Relaxed point defects in As9S11H8 (P-1)

Each is one defect in a periodic cell, named by the atoms that it adds and removes. Nearby atoms may have rearranged, and its site needn't be the most stable one. Unless it was free, the lattice is the bulk crystal's, which may come from another functional.

One As vacancy (As35H32S44, net moment 1 μB), relaxed in r2SCAN+rVV10:
111
Lattice="-3.7549 -8.6574 -8.3626 -4.4127 18.5702 9.1133 13.48 19.3545 0.1153" pbc="T T T"
S 2.166 3.086 -5.786
H -2.353 -0.635 -5.642
H 4.435 9.091 -5.519
S 8.774 12.933 -5.456
H -0.864 -1.861 -5.347
H 6.126 8.146 -5.29
As 0.234 2.483 -4.831
S -1.609 -1.033 -4.588
As -0.885 4.805 -4.63
As 6.811 12.3 -4.581
S 5.18 8.659 -4.479
As 5.664 14.612 -4.474
S -2.919 2.117 -3.469
S 3.618 11.707 -3.469
As 3.214 5.751 -3.301
As 2.1 8.069 -3.177
As 9.872 15.648 -3.158
As 8.761 17.973 -3.04
H -3.776 2.733 -2.629
H 2.829 12.311 -2.557
H -2.221 1.577 -2.451
H 4.319 11.063 -2.515
S 1.615 4.521 -2.27
S 0.183 7.475 -2.173
S -5.711 4.703 -2.128
S 8.28 14.432 -2.107
S 6.853 17.389 -2.014
H -0.675 0.194 -1.839
S 0.82 14.544 -1.83
S 4.48 5.865 -1.44
H -0.156 10.002 -1.443
S 3.042 8.837 -1.3
H 6.171 12.263 -1.323
S 11.161 15.778 -1.313
S 9.734 18.745 -1.179
H 6.555 19.912 -1.226
S -2.946 6.05 -1.081
As 7.042 11.032 -1.066
S -4.389 9.003 -0.977
S 3.72 15.76 -0.961
As 0.334 0.789 -0.869
H 5.797 10.169 -0.877
S -0.302 11.207 -0.849
S 2.416 18.777 -0.77
As 0.886 5.942 -0.694
S 6.32 21.093 -0.612
As 7.566 15.861 -0.53
As 6.904 25.426 -0.456
H -0.704 1.806 -0.382
As 0.116 15.958 -0.234
As 3.154 7.002 -0.034
As 9.84 16.917 0.101
As -4.377 7.143 0.263
H -1.34 8.647 0.286
H 0.094 10.722 0.343
As 3.018 12.365 0.419
As 2.417 16.907 0.46
H 5.347 18.521 0.508
H 6.693 20.607 0.586
As 9.712 22.103 0.601
As -4.503 12.348 0.763
As 2.177 22.286 0.916
As 5.269 13.375 1.187
As -1.567 3.812 1.33
H 6.029 27.437 1.255
As -2.214 13.387 1.374
S -0.986 8.169 1.494
S 3.034 10.473 1.62
As 4.447 23.326 1.586
S 5.704 18.027 1.708
As 5 28.459 1.75
S 1.651 13.449 1.832
S 9.715 20.241 1.836
S 8.28 23.198 1.944
S -4.403 10.524 2.047
H -1.639 17.805 1.968
H -1.6 18.55 1.994
H -1.202 9.363 2.089
S -5.807 13.502 2.18
S 2.26 20.44 2.172
H 5.505 19.217 2.316
S 0.859 23.425 2.33
H 6.017 29.045 2.717
S 4.485 14.728 2.802
S -1.507 11.862 2.866
S -2.907 14.833 2.946
S 5.135 21.774 3.049
S 11.047 24.54 2.995
S 3.732 24.741 3.179
H 0.984 18.16 3.303
H 7.57 27.669 3.3
H 2.47 16.904 3.395
H 9.135 26.525 3.464
As -3.414 11.297 3.901
As -4.503 13.633 4.014
As 3.215 21.187 4.051
As 2.121 23.517 4.193
S 1.658 17.521 4.278
S 8.269 27.119 4.311
As -0.335 14.639 5.338
As -1.492 16.942 5.446
S 0.184 20.592 5.382
As 6.206 24.397 5.536
S 6.952 30.312 5.465
As 5.164 26.759 5.712
H -0.75 21.128 6.193
H 6.182 31.101 6.239
S -3.447 16.303 6.333
H 0.927 20.157 6.422
H 7.697 29.905 6.515
S 3.232 26.22 6.706
